Relaxed structures: In0.3125Ga0.6875As0.4375P0.5625/In0.4375Al0.375Ga0.1875P on GaAs(001)

Each layer is strained to the substrate's lattice, and an alloy is one quasirandom cell.

A superlattice of the two layers (Al11As11Ga19In18P37), relaxed in r2SCAN:
96
Lattice="7.9917 0 0 0 7.9917 0 0 0 33.9254" pbc="T T T"
In 7.981 0.004 0.573
Ga 7.952 3.989 0.578
Ga 4.005 7.987 0.621
Ga 4.038 3.995 0.667
P 1.964 3.999 1.856
P 6.035 3.937 2.017
P 2.082 7.988 1.962
As 5.916 0.077 2.14
In 1.985 2.033 3.427
In 1.953 5.959 3.45
Ga 6.015 2.09 3.515
In 6.05 5.923 3.587
As 7.938 2.003 5.047
As 4.061 2.123 4.964
As 3.955 5.894 5.063
P 0.051 5.995 5.126
In 3.963 0.037 6.496
Ga 0.048 4.036 6.454
Ga 3.944 3.984 6.505
Ga 0.039 7.954 6.467
P 1.99 3.993 7.84
As 5.995 4.01 7.84
P 1.89 7.989 7.945
As 6.101 7.977 7.956
Ga 1.937 2.034 9.191
Ga 1.985 5.951 9.24
Ga 6.05 2.035 9.268
Ga 5.997 5.954 9.314
As 3.971 1.993 10.584
P 0.021 2.115 10.566
P 0.005 5.874 10.588
P 3.985 5.982 10.612
In 0.031 0.01 11.954
Ga 0.001 3.98 12.001
Ga 3.991 4.02 11.977
Ga 3.958 7.948 11.974
P 5.977 3.917 13.325
P 2.008 4.009 13.283
As 5.902 0.083 13.441
P 2.091 7.965 13.388
In 2.046 2.026 14.836
Ga 5.947 2.082 14.84
In 6.004 5.919 14.872
In 2 5.952 14.896
As 7.899 2.103 16.304
As 4.089 2.022 16.44
P 7.98 5.894 16.409
As 4.02 5.983 16.516
Al 7.96 4.024 17.813
In 7.944 7.978 17.828
Al 4.039 0.013 17.859
Al 4.028 3.992 17.883
P 1.986 4.058 19.099
P 6.008 3.985 19.222
P 2.098 7.925 19.193
P 5.886 0.018 19.336
Ga 2.032 5.962 20.516
In 2.022 2.027 20.614
Al 5.969 2.033 20.627
Al 5.969 5.965 20.563
P 0.014 5.992 21.789
P 3.99 5.88 21.899
P 7.893 1.994 21.98
P 4.094 2.105 22.079
Al 4.004 4.056 23.413
In 7.98 4.06 23.418
In 4.007 7.928 23.411
In 7.981 7.921 23.418
P 2.106 4.097 24.826
P 5.88 4.112 24.843
P 1.999 7.892 24.939
P 5.993 7.885 24.958
In 2.031 2.03 26.304
In 5.955 2.034 26.307
Ga 2.031 5.96 26.296
Ga 5.961 5.963 26.299
P 7.981 5.875 27.572
P 4.008 5.994 27.678
P 0.001 2.107 27.784
P 3.989 1.985 27.894
Al 4.007 4.048 29.065
Al 7.973 4.054 29.09
Al 4.008 7.928 29.105
In 7.975 7.925 29.078
P 2.015 4.13 30.345
P 5.967 4.027 30.425
P 2.093 7.86 30.478
P 5.893 7.971 30.544
In 2.045 2.041 31.777
Al 5.951 2.036 31.78
Al 5.964 5.963 31.822
Ga 2.042 5.946 31.858
P 7.892 2.1 33.102
P 7.978 5.893 33.089
P 4.027 5.968 33.229
P 4.098 2.017 33.26
